FrAg2CuTe2 (C2/m)

This crystal was built from FrAg2CuSe2 (C2/m; itself a constructed crystal) by replacing Se by Te.

We optimised the atoms and lattice with plane-wave HSE06 in VASP, keeping the symmetry. We then ran the hybrid DD-RSH-CAM (VASP) on the result. For comparison we relaxed it with r2SCAN (VASP) and PBEsol (VASP).

Computing times, on virtual CPUs of a shared Intel Xeon server
Method | k-points | One run
HSE06 (VASP) | 2×2×2 | 4.8 min on 2 CPUs
PBEsol (VASP) | 5×5×4 | 3.2 min on 1 CPU
r2SCAN (VASP) | 5×5×4 | 5.3 min on 4 CPUs
DD-RSH-CAM (VASP) | 3×3×2 | 2.3 min on 6 CPUs
HSE06+BSE (VASP) | 5×5×4 | 46 min on 16 CPUs
One run is the wall time to compute the 6-atom cell from scratch, at fixed geometry with those k-points, plus any analysis of its bands, orbitals and charges, which differs between methods. One run of DD-RSH-CAM (VASP) leaves out the run for its permittivity. Semilocal runs correct the energies, forces and stresses of HSE06 (VASP) for a coarse k-mesh, and a single run's time leaves them out. The time of a method with +BSE in its name includes its semilocal bands and screening, but not the run whose gap it borrows.

Spin-orbit coupling is left out of the properties listed below, though the crystal holds Te. DD-RSH-CAM is a range-separated dielectric-dependent hybrid on PBE, with full exact exchange at short range and a share 1/ε∞ at long range. Its range is here the published mean, and isn't fitted. By the cell's electronic permittivity in PBEsol, 1/ε∞ is 20.2%. The HSE06 k-mesh is coarse, which can put its gap about 0.1 eV off.

The crystal is monoclinic (C2/m). Its primitive cell in POSCAR format:
FrAg2CuTe2
1.0
5.0373 -3.1324 0.0761
5.0373 3.1324 0.0761
-0.1572 0 7.7566
Cu Te Ag Fr
1 2 2 1
Direct
0.5 0.5 0.5
0.3469 0.3469 0.2513
0.6531 0.6531 0.7487
0 0.5 0.5
0.5 0 0.5
0 0 0

Fr has 6 Te at 3.99 to 4.00 Å.

Band gap (eV): HSE06 gives 2.86, r2SCAN gives 1.90, DD-RSH-CAM gives 3.57, PBEsol gives 1.50
Formation energy (eV/atom): HSE06 gives −0.469, r2SCAN gives −0.388, PBEsol gives −0.235
Volume per atom (Å³): HSE06 gives 40.81, r2SCAN gives 38.86, PBEsol gives 36.74
Bulk modulus (GPa): HSE06 gives 9, r2SCAN gives 13, PBEsol gives 13
Harmonic-mean electron mass (m_e): PBEsol gives 0.352
Harmonic-mean hole mass (m_e): r2SCAN gives 0.55, PBEsol gives 0.47
Shear modulus (GPa): HSE06 gives 5, r2SCAN gives 6, PBEsol gives 7

In HSE06 the gap is indirect; the valence edge is mainly Te p and Cu d; the conduction edge is mainly Ag p. mBJ in the program VASP has no result, as it failed a test of convergence. The machine-learned potential PET-MAD-S 1.6 has no result, as its cell changes shape by over a third as it relaxes. Excitons were added by the Bethe-Salpeter equation (HSE06+BSE, in VASP), on r2SCAN bands moved rigidly to the gap of HSE06. In tests, such excitons' binding energies lay 10 to 90% above those of published calculations. The ions are held still. In a polar crystal their screening weakens the real binding, at times severalfold if it is well under 1 eV. HSE06's gap is often 1 to 3 eV too narrow in a wide-gap crystal, and about 1 eV in a thin film, which puts the excitons too low by as much, and an index up to 15% too high. In HSE06+BSE, the lowest direct exciton's binding energy is 0.52 eV and the lowest bright exciton's energy is 2.40 eV. The binding energy counts from the smallest direct gap, and that exciton is bright.

At 0 K, PBEsol finds no imaginary vibration at the zone centre.